Relaxed structures: Cmc21 Ag2GeS3(110) on Pm-3m BaSnO3(100)

2 cells of Ag2GeS3(110) on 5 of BaSnO3(100), with [1-1-2] along [012]; the film is strained by +1.4% and −4.4% in the plane and +1.9% along its normal. The learned potential PET-MAD placed the film on the substrate, for up to three pairs of terminations. DFT then relaxed up to 6 Å on each side of the interface, with the rest of the substrate held and the rest of the film rigid, and the same atoms of each slab alone.

The interface (32 Ag, 25 Ba, 16 Ge, 75 O, 48 S and 25 Sn atoms), relaxed in r2SCAN+rVV10:
221
Lattice="4.1233 8.2465 0 -8.2465 4.1233 0 0 0 57.6" pbc="T T F"
O -2.065 2.06 6.831
O -6.188 6.183 6.831
O -2.065 6.183 6.831
O 2.059 6.183 6.831
O -2.065 10.307 6.831
Ba -8.245 4.122 6.955
Ba -4.122 4.122 6.955
Ba 0.001 4.122 6.955
Ba -4.122 8.245 6.955
Ba 0.001 8.245 6.955
Sn -2.063 2.059 8.87
O 0 2.06 8.891
O -6.184 4.122 8.891
O -2.061 4.122 8.891
Sn -6.186 6.183 8.87
O -4.123 6.183 8.891
Sn -2.063 6.183 8.87
O 0 6.183 8.891
Sn 2.061 6.183 8.87
O -6.184 8.245 8.891
O -2.061 8.245 8.891
O 2.062 8.245 8.891
O -4.123 10.307 8.891
Sn -2.063 10.306 8.87
O 0 10.307 8.891
O -2.063 2.062 10.94
O -6.186 6.185 10.94
O -2.063 6.185 10.94
O 2.061 6.185 10.94
O -2.063 10.309 10.94
Ba -4.126 4.12 10.969
Ba -0.003 4.12 10.969
Ba -4.126 8.244 10.969
Ba -0.002 8.244 10.969
Ba 4.121 8.244 10.969
O -4.123 2.062 13.004
Sn -2.062 2.062 13.004
O 0 2.062 13.004
O -6.185 4.123 13.004
O -2.062 4.123 13.004
O 2.062 4.123 13.004
Sn -6.185 6.185 13.004
O -4.123 6.185 13.004
Sn -2.062 6.185 13.004
O 0 6.185 13.004
Sn 2.062 6.185 13.004
O -2.062 8.247 13.004
O 2.062 8.246 13.004
O -4.123 10.308 13.004
Sn -2.062 10.308 13.004
Ba 0 0 15.065
O -2.062 2.062 15.065
Ba -4.123 4.123 15.065
Ba 0 4.123 15.065
O -6.185 6.185 15.065
O -2.062 6.185 15.065
O 2.062 6.185 15.065
Ba -4.123 8.246 15.065
Ba 0 8.246 15.065
O -2.062 10.308 15.065
O -4.123 2.062 17.127
Sn -2.062 2.062 17.127
O 0 2.062 17.127
O -6.185 4.123 17.127
O -2.062 4.123 17.127
O 2.062 4.123 17.127
Sn -6.185 6.185 17.127
O -4.123 6.185 17.127
Sn -2.062 6.185 17.127
O 0 6.185 17.127
Sn 2.062 6.185 17.127
O -2.062 8.247 17.127
O 2.062 8.246 17.127
O -4.123 10.308 17.127
Sn -2.062 10.308 17.127
Ba 0 0 19.189
O -2.062 2.062 19.189
Ba -4.123 4.123 19.189
Ba 0 4.123 19.189
O -6.185 6.185 19.189
O -2.062 6.185 19.189
O 2.062 6.185 19.189
Ba -4.123 8.246 19.189
Ba 0 8.246 19.189
O -2.062 10.308 19.189
O -4.113 2.088 21.225
O -6.213 4.125 21.217
O -4.121 6.18 21.211
O -2.033 8.24 21.204
O 2.055 8.252 21.221
O -4.128 10.282 21.214
Sn -2.062 10.304 21.22
Sn -2.064 2.061 21.26
O -0.004 2.067 21.279
O -2.053 4.123 21.277
O 2.049 4.121 21.271
Sn -6.184 6.179 21.255
Sn -2.063 6.19 21.255
O 0.001 6.175 21.275
Sn 2.066 6.188 21.262
O -2.05 10.279 23.225
Ba -4.152 4.129 23.275
Ba 0.009 4.124 23.29
O -6.075 6.138 23.326
O -2.155 6.257 23.337
O 2.119 6.298 23.339
Ba -4.113 8.239 23.285
Ba 4.104 8.22 23.297
Ba 0.016 8.262 23.295
O -2.109 1.963 23.37
O -6.183 4.08 25.102
O -6.237 8.114 25.132
O -0.135 2.028 25.208
O -2.154 4.305 25.161
O 0.16 6.163 25.183
O -2.121 8.259 25.192
O -4.084 10.285 25.155
O -0.035 10.257 25.198
Sn -2.067 10.301 25.256
Sn -2.156 2.331 25.412
Sn 2.163 5.971 25.415
Sn -6.382 6.084 25.373
Sn -1.803 6.268 25.384
O -4.479 6.091 26.175
O 2.124 7.899 26.185
S -1.855 6.616 27.845
Ge -4.109 6.726 27.808
Ge 2.68 8.447 27.8
S -2.316 2.27 27.865
S -7.508 4.402 27.923
S -4.982 8.739 27.925
Ag -3.161 10.266 28.61
Ag -1.182 4.43 28.772
S -4.652 5.438 29.523
S 1.712 7.403 29.491
Ag -3.537 3.308 30.116
Ag -0.73 7.383 30.146
Ag -7.198 5.376 30.211
S -1.334 9.823 30.241
S 0.654 3.719 30.278
Ag -5.509 9.406 30.343
Ag -3.711 6.312 31.628
Ag 2.474 8.409 31.638
S -2.268 2.603 32.146
Ge -0.463 3.814 32.134
Ge -2.465 9.998 32.104
S -7.319 3.977 32.276
S -1.146 6.061 32.262
S -4.22 8.738 32.27
S 0.853 3.278 33.91
S -1.209 9.463 33.91
Ge -6.554 5.213 34.036
S -4.4 5.413 33.979
Ge -0.369 7.274 34.036
S 1.785 7.475 33.979
Ag -3.597 3.051 34.314
Ag -5.659 9.236 34.314
S -7.333 4.363 35.878
S -1.148 6.425 35.878
Ag -0.129 4.139 36.102
Ag -2.191 10.324 36.102
Ag -3.721 6.425 36.169
Ag 2.464 8.487 36.169
S -2.218 2.673 36.365
S -4.279 8.858 36.365
Ag -6.486 5.505 37.92
Ag -0.301 7.567 37.92
Ge -3.338 2.866 38.216
Ge -5.4 9.051 38.216
S 1.03 3.755 38.283
S -3.986 5.107 38.338
S 2.199 7.169 38.338
S -1.031 9.94 38.283
S -2.079 2.301 40.033
S -4.141 8.486 40.033
S -7.332 4.436 40.102
S -1.147 6.497 40.102
Ge -3.301 6.297 40.159
Ge 2.884 8.359 40.159
Ag -0.344 4.136 40.437
Ag -2.406 10.32 40.437
S -4.079 5.448 42
S 2.106 7.509 42
Ag -3.061 3.161 42.225
Ag -5.122 9.346 42.225
Ag -6.652 5.448 42.291
Ag -0.467 7.51 42.291
S 1.036 3.758 42.487
S -1.026 9.943 42.487
Ag -3.233 6.59 44.042
Ag 2.952 8.652 44.042
Ge -0.085 3.95 44.339
Ge -2.147 10.135 44.339
S -1.901 2.778 44.405
S -3.963 8.963 44.405
S -6.917 4.13 44.46
S -0.732 6.192 44.46
S 1.17 3.398 46.173
S -4.065 5.526 46.221
S 2.12 7.588 46.221
S -0.891 9.583 46.173
Ge -6.222 5.329 46.279
Ge -0.037 7.391 46.279
Ag -3.241 3.177 46.569
Ag -5.303 9.362 46.569
S -6.992 4.478 48.129
S -0.807 6.54 48.129
Ag 0.158 4.213 48.416
Ag -1.903 10.398 48.416
Ag -3.343 6.432 48.469
Ag 2.842 8.493 48.469
S -1.928 2.704 48.654
S -3.99 8.889 48.654
Ag -5.879 5.954 49.813
Ag 0.306 8.016 49.813
Ge -3.489 3.31 50.02
Ge -5.55 9.495 50.02
S 1.291 3.905 50.68
S -3.593 5.306 50.739
S 2.592 7.368 50.739
S -0.77 10.09 50.68

The strained slab of Cmc21 Ag2GeS3(110) alone (32 Ag, 16 Ge and 48 S atoms), relaxed in r2SCAN+rVV10:
96
Lattice="4.1233 8.2465 0 -8.2465 4.1233 0 0 0 38.4" pbc="T T F"
S -2.492 2.247 7.669
S -7.648 4.36 7.668
S -1.461 6.413 7.663
S -4.544 8.434 7.671
Ge -3.438 6.769 8.388
Ge 2.741 8.831 8.387
Ag -1.084 4.15 8.601
Ag -3.145 10.345 8.603
S -4.341 5.346 9.751
S 1.841 7.405 9.751
Ag -3.402 2.984 9.92
Ag -6.921 5.296 9.906
Ag -0.74 7.36 9.896
Ag -5.462 9.168 9.918
S 0.706 3.606 10.261
S -1.356 9.791 10.262
Ag -3.572 6.511 11.836
Ag 2.607 8.574 11.834
Ge -0.423 3.835 12.111
Ge -2.486 10.018 12.112
S -2.269 2.701 12.168
S -7.212 4.043 12.199
S -1.023 6.106 12.197
S -4.331 8.885 12.168
S 0.848 3.29 13.921
S -1.214 9.475 13.921
Ge -6.558 5.225 14.048
S -4.405 5.425 13.991
Ge -0.373 7.286 14.048
S 1.78 7.487 13.991
Ag -3.602 3.063 14.325
Ag -5.663 9.248 14.325
S -7.337 4.375 15.889
S -1.152 6.437 15.889
Ag -0.134 4.151 16.113
Ag -2.195 10.336 16.113
Ag -3.725 6.437 16.18
Ag 2.46 8.499 16.18
S -2.222 2.685 16.376
S -4.284 8.87 16.376
Ag -6.491 5.517 17.931
Ag -0.306 7.579 17.931
Ge -3.343 2.878 18.227
Ge -5.404 9.063 18.227
S 1.026 3.767 18.294
S -3.99 5.12 18.349
S 2.195 7.181 18.349
S -1.036 9.952 18.294
S -2.084 2.313 20.044
S -4.145 8.498 20.044
S -7.337 4.448 20.113
S -1.152 6.509 20.113
Ge -3.305 6.309 20.17
Ge 2.88 8.371 20.17
Ag -0.349 4.148 20.448
Ag -2.41 10.332 20.448
S -4.084 5.46 22.012
S 2.101 7.521 22.012
Ag -3.065 3.173 22.236
Ag -5.127 9.358 22.236
Ag -6.657 5.46 22.302
Ag -0.472 7.522 22.302
S 1.031 3.77 22.498
S -1.031 9.954 22.498
Ag -3.238 6.602 24.054
Ag 2.947 8.664 24.054
Ge -0.09 3.962 24.35
Ge -2.151 10.147 24.35
S -1.906 2.79 24.417
S -3.967 8.975 24.417
S -6.922 4.142 24.472
S -0.737 6.204 24.472
S 1.166 3.41 26.184
S -4.069 5.538 26.232
S 2.115 7.6 26.232
S -0.896 9.595 26.184
Ge -6.226 5.341 26.291
Ge -0.042 7.403 26.291
Ag -3.246 3.189 26.581
Ag -5.307 9.373 26.581
S -6.996 4.49 28.14
S -0.811 6.552 28.14
Ag 0.154 4.226 28.428
Ag -1.908 10.41 28.428
Ag -3.347 6.444 28.48
Ag 2.838 8.505 28.48
S -1.933 2.716 28.665
S -3.995 8.9 28.665
Ag -5.884 5.966 29.824
Ag 0.301 8.028 29.824
Ge -3.493 3.322 30.031
Ge 2.692 5.384 30.031
S 1.287 3.917 30.691
S -0.775 10.102 30.691
S -3.597 5.318 30.751
S 2.588 7.38 30.751

The interface (32 Ag, 25 Ba, 16 Ge, 75 O, 48 S and 25 Sn atoms), relaxed in r2SCAN+rVV10:
221
Lattice="4.1233 8.2465 0 -8.2465 4.1233 0 0 0 57.6" pbc="T T F"
Sn -2.063 2.06 6.697
O -0.001 2.059 6.678
O -6.182 4.122 6.678
O -2.059 4.122 6.678
Sn -6.187 6.184 6.697
O -4.124 6.182 6.678
Sn -2.063 6.184 6.697
O -0.001 6.182 6.678
Sn 2.06 6.184 6.697
O -6.182 8.245 6.678
O -2.059 8.245 6.678
O 2.064 8.245 6.678
O -4.124 10.306 6.678
Sn -2.063 10.307 6.697
O -0.001 10.306 6.678
O -2.062 2.061 8.723
Ba -4.125 4.12 8.669
Ba -0.002 4.12 8.669
O -6.185 6.184 8.723
O -2.062 6.184 8.723
O 2.062 6.184 8.723
Ba -4.125 8.243 8.669
Ba -0.002 8.243 8.669
Ba 4.122 8.243 8.669
O -2.062 10.307 8.723
O -4.123 2.061 10.779
Sn -2.061 2.06 10.785
O 0.001 2.061 10.779
O -6.183 4.122 10.78
O -2.059 4.122 10.78
Sn -6.184 6.183 10.785
O -4.123 6.184 10.779
Sn -2.061 6.183 10.785
O 0.001 6.184 10.779
Sn 2.062 6.183 10.785
O -6.183 8.245 10.78
O -2.059 8.245 10.78
O 2.064 8.245 10.78
O -4.122 10.308 10.779
Sn -2.061 10.306 10.785
Ba 0 0 12.839
O -2.062 2.062 12.839
Ba -4.123 4.123 12.839
Ba 0 4.123 12.839
O -6.185 6.185 12.839
O -2.062 6.185 12.839
O 2.062 6.185 12.839
Ba -4.123 8.246 12.839
Ba 0 8.246 12.839
O -2.062 10.308 12.839
O -4.123 2.062 14.901
Sn -2.062 2.062 14.901
O 0 2.062 14.901
O -6.185 4.123 14.901
O -2.062 4.123 14.901
O 2.062 4.123 14.901
Sn -6.185 6.185 14.901
O -4.123 6.185 14.901
Sn -2.062 6.185 14.901
O 0 6.185 14.901
Sn 2.062 6.185 14.901
O -2.062 8.247 14.901
O 2.062 8.246 14.901
O -4.123 10.308 14.901
Sn -2.062 10.308 14.901
Ba 0 0 16.963
O -2.062 2.062 16.963
Ba -4.123 4.123 16.963
Ba 0 4.123 16.963
O -6.185 6.185 16.963
O -2.062 6.185 16.963
O 2.062 6.185 16.963
Ba -4.123 8.246 16.963
Ba 0 8.246 16.963
O -2.062 10.308 16.963
O -4.123 2.062 19.024
Sn -2.062 2.062 19.024
O 0 2.062 19.024
O -6.185 4.123 19.024
O -2.062 4.123 19.024
O 2.062 4.123 19.024
Sn -6.185 6.185 19.024
O -4.123 6.185 19.024
Sn -2.062 6.185 19.024
O 0 6.185 19.024
Sn 2.062 6.185 19.024
O -2.062 8.247 19.024
O 2.062 8.246 19.024
O -4.123 10.308 19.024
Sn -2.062 10.308 19.024
O -2.039 1.991 21.089
Ba -8.219 4.149 21.071
Ba -4.122 4.122 21.099
Ba -0.026 4.098 21.077
O -6.191 6.234 21.086
O -2.011 6.201 21.09
O 2.083 6.205 21.062
Ba -4.099 8.216 21.076
Ba -0.026 8.272 21.071
O -2.138 10.298 21.091
O 0.016 10.278 23.027
O -0.003 2.056 23.092
O -6.21 4.114 23.068
O -2.051 4.138 23.059
O -4.137 6.18 23.097
Sn 2.071 6.179 23.055
O -2.083 8.251 23.09
Sn -2.06 2.055 23.169
O 2.059 4.171 23.244
Sn -6.191 6.181 23.162
Sn -2.059 6.189 23.169
Sn -2.061 10.312 23.169
O 0.066 6.197 23.275
O 2.084 8.173 23.357
O -4.181 10.296 23.367
O -2.075 2.149 25.159
Ba -4.077 4.126 25.164
Ba -0.076 4.076 25.195
Ba -8.116 4.203 25.244
O -6.23 6.12 25.166
O -2.096 6.21 25.168
Ba -4.116 8.115 25.224
Ba -0.112 8.349 25.176
O -1.905 10.341 25.158
O 1.949 5.562 26.162
Ge 2.354 6.146 27.754
S 1.637 8.236 27.813
S -3.667 10.209 27.893
S -1.801 3.852 27.987
S -4.762 5.91 28.129
Ag -1.064 1.693 28.94
Ag -3.395 7.962 28.871
Ge -3.664 4.279 28.973
S 1.51 5.041 29.543
S -4.607 2.669 30.039
Ag -0.98 4.933 30.118
Ag 0.751 8.606 30.123
Ag -3.145 10.981 30.202
Ag -5.707 7.098 30.37
S -1.482 7.378 30.403
S -7.523 5.256 30.5
Ag 2.338 5.916 31.727
Ag -3.703 4.02 31.915
Ge -0.497 1.337 32.282
S -4.376 6.382 32.347
Ge -2.554 7.573 32.289
S -1.127 3.614 32.385
S 1.83 8.382 32.367
S -3.292 9.781 32.448
S -4.463 2.958 34.146
S -7.457 4.947 34.077
S 1.722 5.02 34.146
S -1.272 7.008 34.077
Ge -0.432 4.82 34.203
Ge -2.493 11.005 34.203
Ag -5.721 6.781 34.481
Ag 0.463 8.843 34.481
S -1.21 3.97 36.044
S -3.272 10.155 36.044
Ag -0.192 1.684 36.269
Ag -3.783 3.971 36.335
Ag 2.402 6.032 36.335
Ag -2.253 7.869 36.269
S -4.342 6.404 36.531
S 1.843 8.465 36.531
Ag -0.364 5.112 38.086
Ag -2.426 11.297 38.086
S -7.279 5.423 38.449
Ge -5.463 6.596 38.383
S -1.094 7.485 38.449
Ge 0.722 8.658 38.383
S -4.048 2.653 38.504
S 2.137 4.715 38.504
S -4.203 6.031 40.199
S 1.982 8.093 40.199
Ge -3.363 3.842 40.325
S -1.21 4.043 40.268
Ge 2.822 5.904 40.325
S -3.271 10.228 40.268
Ag -0.407 1.681 40.603
Ag -2.468 7.866 40.603
S -4.142 2.993 42.167
S 2.043 5.055 42.167
Ag -5.185 6.892 42.391
Ag 1 8.953 42.391
Ag -0.53 5.055 42.458
Ag -2.592 11.24 42.458
S -7.273 5.426 42.654
S -1.088 7.488 42.654
Ag -3.296 4.135 44.209
Ag 2.889 6.197 44.209
Ge -0.148 1.496 44.505
Ge -2.209 7.68 44.505
S -0.795 3.737 44.627
S -4.026 6.508 44.572
S 2.159 8.57 44.572
S -2.857 9.922 44.627
S -7.139 5.067 46.339
S -0.954 7.129 46.339
S -4.128 3.071 46.388
Ge -0.1 4.936 46.446
S 2.057 5.133 46.388
Ge -2.161 11.121 46.446
Ag -5.365 6.907 46.736
Ag 0.82 8.969 46.736
S -0.869 4.085 48.295
S -2.931 10.27 48.295
Ag 0.096 1.759 48.583
Ag -3.405 3.977 48.635
Ag 2.78 6.039 48.635
Ag -1.966 7.944 48.583
S -4.053 6.434 48.82
S 2.132 8.495 48.82
Ag -5.942 3.499 49.979
Ag 0.243 5.561 49.979
Ge -5.613 7.041 50.186
Ge 0.572 9.102 50.186
S -7.018 5.574 50.846
S -0.833 7.635 50.846
S -3.655 2.851 50.906
S -5.717 9.036 50.906
